Relaxed structures: P-3m1 Sb2Te(0001) on Cmmm BiTi8O7(010)

4 cells of Sb2Te(0001) on 3 of BiTi8O7(010), with [1-100] along [100]; the film is strained by +4.7% and +4.3% in the plane and −7.4% along its normal. The learned potential PET-MAD placed the film on the substrate, for up to three pairs of terminations. DFT then relaxed up to 6 Å on each side of the interface, with the rest of the substrate held and the rest of the film rigid, and the same atoms of each slab alone.

The interface (6 Bi, 42 O, 24 Sb, 12 Te and 48 Ti atoms), relaxed in r2SCAN+rVV10:
132
Lattice="0 7.7975 0 -9.0365 0 0 0 0 44.8" pbc="T T F"
O -7.529 2.413 6.713
O -4.517 2.413 6.713
O -1.504 2.413 6.713
O -7.527 5.392 6.713
O -4.515 5.392 6.713
O -1.502 5.392 6.713
Ti -9.034 1.487 7.526
Ti -6.021 1.487 7.526
Ti -3.009 1.487 7.526
Ti -9.032 6.32 7.526
Ti -6.02 6.32 7.526
Ti -3.008 6.32 7.526
O -7.528 0.005 7.621
O -4.516 0.005 7.621
O -1.504 0.005 7.621
Ti -7.528 3.904 7.926
Ti -4.516 3.904 7.926
Ti -1.504 3.904 7.926
Ti -7.53 0.005 9.609
Ti -4.518 0.005 9.609
Ti -1.505 0.005 9.609
O -7.528 3.905 9.959
O -4.516 3.905 9.959
O -1.504 3.905 9.959
Ti -9.033 2.479 10.071
Ti -6.02 2.479 10.071
Ti -3.008 2.479 10.071
Ti -9.031 5.33 10.071
Ti -6.019 5.33 10.071
Ti -3.007 5.33 10.071
O -7.527 1.419 10.973
O -4.514 1.419 10.973
O -1.502 1.419 10.973
O -7.526 6.388 10.974
O -4.514 6.388 10.974
O -1.501 6.388 10.974
O -6.024 0 12.979
O -3.012 0 12.979
O 0 0 12.979
Ti -7.53 1.369 12.979
Ti -4.518 1.369 12.979
Ti -1.506 1.369 12.979
Bi -6.024 3.899 12.979
Bi -3.012 3.899 12.979
Bi 0 3.899 12.979
Ti -7.53 6.428 12.979
Ti -4.518 6.428 12.979
Ti -1.506 6.428 12.979
O -7.53 1.374 14.988
O -4.518 1.374 14.988
O -1.506 1.374 14.988
O -7.53 6.423 14.988
O -4.518 6.423 14.988
O -1.506 6.423 14.988
Ti -6.024 2.465 15.846
Ti -3.012 2.465 15.846
Ti 0 2.465 15.846
Ti -6.024 5.332 15.846
Ti -3.012 5.332 15.846
Ti 0 5.332 15.846
O -7.53 3.899 15.946
O -4.518 3.899 15.946
O -1.506 3.899 15.946
Ti -7.53 0 16.407
Ti -4.518 0 16.407
Ti -1.506 0 16.407
Ti -7.528 3.899 17.938
Ti -4.521 3.899 17.937
Ti -1.507 3.906 17.929
O -7.524 0 18.391
O -4.526 0 18.392
O -1.507 7.796 18.389
Ti -9.033 1.42 18.512
Ti -6.025 1.431 18.526
Ti -3.017 1.42 18.513
Ti -9.034 6.372 18.518
Ti -6.025 6.371 18.519
Ti -3.016 6.374 18.518
O -7.546 2.531 19.345
O -4.506 2.533 19.342
O -1.506 2.539 19.35
O -1.508 5.269 19.336
O -7.52 5.265 19.362
O -4.53 5.264 19.366
Ti -1.504 2.526 21.288
Ti -4.55 5.253 21.349
Ti -1.511 5.255 21.346
Bi -6.025 0.072 21.431
Ti -7.578 2.556 21.36
Ti -4.479 2.562 21.358
O -6.027 3.823 21.377
O -2.997 3.926 21.405
O -0.018 3.933 21.403
Ti -7.497 5.245 21.355
Bi -3.015 7.785 21.374
Bi 0.001 7.771 21.364
Sb -6.127 5.681 24.044
Sb -8.225 2.08 24.157
Sb -3.95 2.094 24.162
Sb -1.563 5.834 24.167
Sb -1.572 3.309 25.524
Sb -8.339 7.271 25.507
Sb -3.836 7.266 25.484
Sb -6.095 3.338 25.745
Sb -6.097 0.616 27.618
Sb -1.587 0.587 27.57
Sb -8.36 4.526 27.643
Sb -3.83 4.524 27.64
Sb -8.354 1.954 29.075
Sb -3.836 1.954 29.075
Sb -6.095 5.852 29.075
Sb -1.577 5.852 29.075
Te -6.097 3.258 31.348
Te -1.579 3.258 31.348
Te -8.356 7.157 31.348
Te -3.838 7.157 31.348
Sb -6.096 0.659 32.936
Sb -1.578 0.659 32.936
Sb -8.356 4.558 32.936
Sb -3.837 4.558 32.936
Te -8.354 1.953 34.759
Te -3.836 1.953 34.759
Te -6.095 5.851 34.759
Te -1.577 5.851 34.759
Sb -6.093 3.25 36.634
Sb -1.574 3.25 36.634
Sb -8.352 7.149 36.634
Sb -3.833 7.149 36.634
Te -6.091 0.648 38.207
Te -1.572 0.648 38.207
Te -8.35 4.547 38.207
Te -3.832 4.547 38.207

The strained slab of P-3m1 Sb2Te(0001) alone (24 Sb and 12 Te atoms), relaxed in r2SCAN+rVV10:
36
Lattice="0 7.7975 0 -9.0365 0 0 0 0 28" pbc="T T F"
Sb -8.363 1.983 6.829
Sb -3.845 1.982 6.831
Sb -6.104 5.882 6.832
Sb -1.585 5.881 6.83
Sb -6.103 3.273 8.299
Sb -1.584 3.273 8.299
Sb -8.363 7.173 8.299
Sb -3.842 7.172 8.3
Sb -6.106 0.674 10.522
Sb -1.588 0.674 10.522
Sb -8.365 4.573 10.522
Sb -3.847 4.573 10.522
Sb -8.365 1.97 11.979
Sb -3.846 1.97 11.979
Sb -6.106 5.868 11.979
Sb -1.587 5.868 11.979
Te -6.108 3.274 14.253
Te -1.589 3.274 14.253
Te -8.367 7.173 14.253
Te -3.848 7.173 14.253
Sb -6.107 0.675 15.84
Sb -1.589 0.675 15.84
Sb -8.366 4.573 15.84
Sb -3.848 4.573 15.84
Te -8.364 1.969 17.663
Te -3.846 1.969 17.663
Te -6.105 5.867 17.663
Te -1.587 5.867 17.663
Sb -6.103 3.266 19.538
Sb -1.584 3.266 19.538
Sb -8.362 7.165 19.538
Sb -3.844 7.165 19.538
Te -6.101 0.664 21.111
Te -1.583 0.664 21.111
Te -8.36 4.563 21.111
Te -3.842 4.563 21.111

The interface (6 Bi, 42 O, 24 Sb, 12 Te and 48 Ti atoms), relaxed in r2SCAN+rVV10:
132
Lattice="0 7.7975 0 -9.0365 0 0 0 0 44.8" pbc="T T F"
O -7.529 2.413 6.628
O -4.517 2.413 6.628
O -1.504 2.413 6.628
O -7.527 5.392 6.629
O -4.515 5.392 6.629
O -1.502 5.392 6.629
Ti -9.034 1.487 7.441
Ti -6.021 1.487 7.441
Ti -3.009 1.487 7.441
Ti -9.032 6.32 7.441
Ti -6.02 6.32 7.441
Ti -3.008 6.32 7.441
O -7.528 0.005 7.536
O -4.516 0.005 7.536
O -1.504 0.005 7.536
Ti -7.528 3.904 7.841
Ti -4.516 3.904 7.841
Ti -1.504 3.904 7.841
Ti -7.53 0.005 9.524
Ti -4.518 0.005 9.524
Ti -1.505 0.005 9.524
O -7.528 3.905 9.874
O -4.516 3.905 9.874
O -1.504 3.905 9.874
Ti -9.033 2.479 9.986
Ti -6.02 2.479 9.986
Ti -3.008 2.479 9.986
Ti -9.031 5.33 9.986
Ti -6.019 5.33 9.986
Ti -3.007 5.33 9.986
O -7.527 1.419 10.888
O -4.514 1.419 10.888
O -1.502 1.419 10.888
O -7.526 6.388 10.889
O -4.514 6.388 10.889
O -1.501 6.388 10.889
O -6.024 0 12.894
O -3.012 0 12.894
O 0 0 12.894
Ti -7.53 1.369 12.894
Ti -4.518 1.369 12.894
Ti -1.506 1.369 12.894
Bi -6.024 3.899 12.894
Bi -3.012 3.899 12.894
Bi 0 3.899 12.894
Ti -7.53 6.428 12.894
Ti -4.518 6.428 12.894
Ti -1.506 6.428 12.894
O -7.53 1.374 14.903
O -4.518 1.374 14.903
O -1.506 1.374 14.903
O -7.53 6.423 14.903
O -4.518 6.423 14.903
O -1.506 6.423 14.903
Ti -6.024 2.465 15.761
Ti -3.012 2.465 15.761
Ti 0 2.465 15.761
Ti -6.024 5.332 15.761
Ti -3.012 5.332 15.761
Ti 0 5.332 15.761
O -7.53 3.899 15.861
O -4.518 3.899 15.861
O -1.506 3.899 15.861
Ti -7.53 0 16.322
Ti -4.518 0 16.322
Ti -1.506 0 16.322
Ti -4.518 3.907 17.846
Ti -7.533 3.899 17.854
Ti -1.503 3.899 17.854
O -7.532 0 18.302
O -1.504 0 18.302
O -4.518 7.795 18.305
Ti -6.027 1.419 18.428
Ti -3.009 1.419 18.429
Ti 0 1.429 18.436
Ti -6.026 6.372 18.438
Ti -3.01 6.373 18.438
Ti 0 6.374 18.428
O -7.514 2.532 19.26
O -4.518 2.539 19.264
O -1.521 2.532 19.26
O -7.544 5.264 19.278
O -4.518 5.264 19.261
O -1.492 5.264 19.279
Ti -4.519 2.531 21.198
Bi 0 0.066 21.266
Ti -7.496 2.552 21.271
Ti -1.539 2.552 21.273
O -9.035 3.82 21.267
O -6.014 3.925 21.306
O -3.022 3.924 21.307
Ti -7.559 5.243 21.263
Ti -4.518 5.245 21.271
Ti -1.477 5.242 21.264
Bi -6.025 7.774 21.306
Bi -3.01 7.776 21.309
Te -9.022 5.678 23.87
Te -6.887 2.164 24.066
Te -2.121 2.171 24.069
Te -4.506 5.783 24.079
Sb -9.02 3.405 25.716
Sb -4.503 3.469 25.738
Sb -6.771 7.306 25.716
Sb -2.239 7.311 25.715
Te -9.023 0.671 27.441
Te -4.502 0.664 27.377
Te -6.724 4.71 27.457
Te -2.283 4.71 27.455
Sb -6.764 2.046 29.348
Sb -2.245 2.046 29.348
Sb -9.023 5.945 29.348
Sb -4.505 5.945 29.348
Te -9.021 3.344 30.936
Te -4.503 3.344 30.936
Te -6.762 7.243 30.936
Te -2.244 7.243 30.936
Sb -9.022 0.747 33.209
Sb -4.504 0.747 33.209
Sb -6.763 4.645 33.209
Sb -2.245 4.645 33.209
Sb -6.767 2.041 34.631
Sb -2.249 2.041 34.631
Sb -9.026 5.94 34.631
Sb -4.508 5.94 34.631
Sb -9.016 3.345 36.891
Sb -4.497 3.345 36.891
Sb -6.757 7.244 36.891
Sb -2.238 7.244 36.891
Sb -9.015 0.738 38.323
Sb -4.496 0.738 38.323
Sb -6.755 4.637 38.323
Sb -2.237 4.637 38.323

The strained slab of P-3m1 Sb2Te(0001) alone (24 Sb and 12 Te atoms), relaxed in r2SCAN+rVV10:
36
Lattice="0 7.7975 0 -9.0365 0 0 0 0 28" pbc="T T F"
Te -6.759 2.056 6.803
Te -2.24 2.056 6.803
Te -9.018 5.954 6.803
Te -4.5 5.954 6.803
Sb -9.02 3.35 8.403
Sb -4.502 3.35 8.403
Sb -6.761 7.249 8.403
Sb -2.243 7.249 8.403
Te -9.019 0.744 10.267
Te -4.501 0.744 10.267
Te -6.76 4.643 10.267
Te -2.242 4.643 10.267
Sb -6.762 2.038 12.152
Sb -2.244 2.038 12.152
Sb -9.021 5.937 12.152
Sb -4.503 5.937 12.152
Te -9.02 3.337 13.74
Te -4.502 3.337 13.74
Te -6.761 7.235 13.74
Te -2.243 7.235 13.74
Sb -9.02 0.739 16.013
Sb -4.502 0.739 16.013
Sb -6.761 4.638 16.013
Sb -2.243 4.638 16.013
Sb -6.765 2.033 17.435
Sb -2.247 2.033 17.435
Sb -9.024 5.932 17.435
Sb -4.506 5.932 17.435
Sb -9.014 3.337 19.695
Sb -4.496 3.337 19.695
Sb -6.755 7.236 19.695
Sb -2.237 7.236 19.695
Sb -9.013 0.73 21.127
Sb -4.495 0.73 21.127
Sb -6.754 4.629 21.127
Sb -2.236 4.629 21.127

The interface (6 Bi, 42 O, 24 Sb, 12 Te and 48 Ti atoms), relaxed in r2SCAN+rVV10:
132
Lattice="0 7.7975 0 -9.0365 0 0 0 0 44.8" pbc="T T F"
Bi -9.033 7.787 6.586
Bi -6.021 7.787 6.586
Bi -3.009 7.787 6.586
O -6.027 3.889 6.756
O -3.015 3.889 6.756
O -0.003 3.889 6.756
Ti -7.531 2.537 7.026
Ti -4.519 2.537 7.026
Ti -1.507 2.537 7.026
Ti -7.535 5.237 7.031
Ti -4.523 5.237 7.031
Ti -1.51 5.237 7.031
O -7.529 2.519 8.92
O -4.517 2.519 8.92
O -1.505 2.519 8.92
O -7.532 5.274 8.922
O -4.519 5.274 8.922
O -1.507 5.274 8.922
Ti -6.026 1.415 9.773
Ti -3.013 1.415 9.773
Ti -0.001 1.415 9.773
Ti -6.025 6.378 9.776
Ti -3.013 6.378 9.776
Ti 0 6.378 9.776
O -7.533 7.796 9.853
O -4.52 7.796 9.853
O -1.508 7.796 9.853
Ti -7.531 3.896 10.338
Ti -4.519 3.896 10.338
Ti -1.507 3.896 10.338
Ti -7.53 0 11.853
Ti -4.518 0 11.853
Ti -1.506 0 11.853
O -7.53 3.899 12.314
O -4.518 3.899 12.314
O -1.506 3.899 12.314
Ti -6.024 2.465 12.414
Ti -3.012 2.465 12.414
Ti 0 2.465 12.414
Ti -6.024 5.332 12.414
Ti -3.012 5.332 12.414
Ti 0 5.332 12.414
O -7.53 1.374 13.272
O -4.518 1.374 13.272
O -1.506 1.374 13.272
O -7.53 6.423 13.272
O -4.518 6.423 13.272
O -1.506 6.423 13.272
O -6.024 0 15.281
O -3.012 0 15.281
O 0 0 15.281
Ti -7.53 1.369 15.281
Ti -4.518 1.369 15.281
Ti -1.506 1.369 15.281
Bi -6.024 3.899 15.281
Bi -3.012 3.899 15.281
Bi 0 3.899 15.281
Ti -7.53 6.428 15.281
Ti -4.518 6.428 15.281
Ti -1.506 6.428 15.281
O -7.527 1.377 17.279
O -4.521 1.376 17.279
O -1.505 1.368 17.285
O -7.527 6.423 17.279
O -4.52 6.424 17.28
O -1.505 6.431 17.285
Ti -3.008 2.465 18.146
Ti -0.003 2.465 18.147
Ti -3.008 5.335 18.146
Ti -0.003 5.335 18.147
Ti -6.024 2.462 18.154
Ti -6.023 5.338 18.153
O -7.527 3.9 18.27
O -4.521 3.9 18.269
O -1.505 3.901 18.267
Ti -7.544 0.002 18.701
Ti -4.502 0.002 18.702
Ti -1.506 0.001 18.727
Ti -7.541 3.898 20.268
Ti -4.506 3.898 20.268
Ti -1.506 3.901 20.263
O -7.492 0.001 20.699
O -4.556 0.001 20.701
O -1.504 0.001 20.74
Ti -6.024 6.313 20.745
Ti -9.031 1.465 20.8
Ti -6.024 1.488 20.755
Ti -3.015 1.464 20.804
Ti -9.031 6.335 20.809
Ti -3.015 6.335 20.811
O -7.522 2.469 21.543
O -4.525 2.469 21.543
O -1.505 2.464 21.537
O -7.516 5.329 21.535
O -4.531 5.33 21.536
O -1.505 5.334 21.545
Sb -5.991 3.897 24.085
Sb -8.339 7.719 24.065
Sb -3.635 7.723 24.06
Sb -1.463 3.843 24.171
Sb -5.985 1.259 25.428
Sb -1.467 1.245 25.585
Sb -8.242 5.138 25.591
Sb -3.73 5.136 25.581
Sb -3.74 2.524 27.75
Sb -5.989 6.438 27.738
Sb -8.239 2.524 27.751
Sb -1.471 6.442 27.751
Sb -5.988 3.832 29.204
Sb -1.47 3.832 29.204
Sb -8.247 7.731 29.204
Sb -3.729 7.731 29.204
Te -5.99 1.237 31.478
Te -1.472 1.237 31.478
Te -8.249 5.136 31.478
Te -3.731 5.136 31.478
Sb -8.249 2.537 33.066
Sb -3.731 2.537 33.066
Sb -5.99 6.436 33.066
Sb -1.471 6.436 33.066
Te -5.988 3.831 34.889
Te -1.47 3.831 34.889
Te -8.247 7.73 34.889
Te -3.729 7.73 34.889
Sb -5.986 1.229 36.764
Sb -1.467 1.229 36.764
Sb -8.245 5.128 36.764
Sb -3.727 5.128 36.764
Te -8.243 2.527 38.337
Te -3.725 2.527 38.337
Te -5.984 6.426 38.337
Te -1.466 6.426 38.337
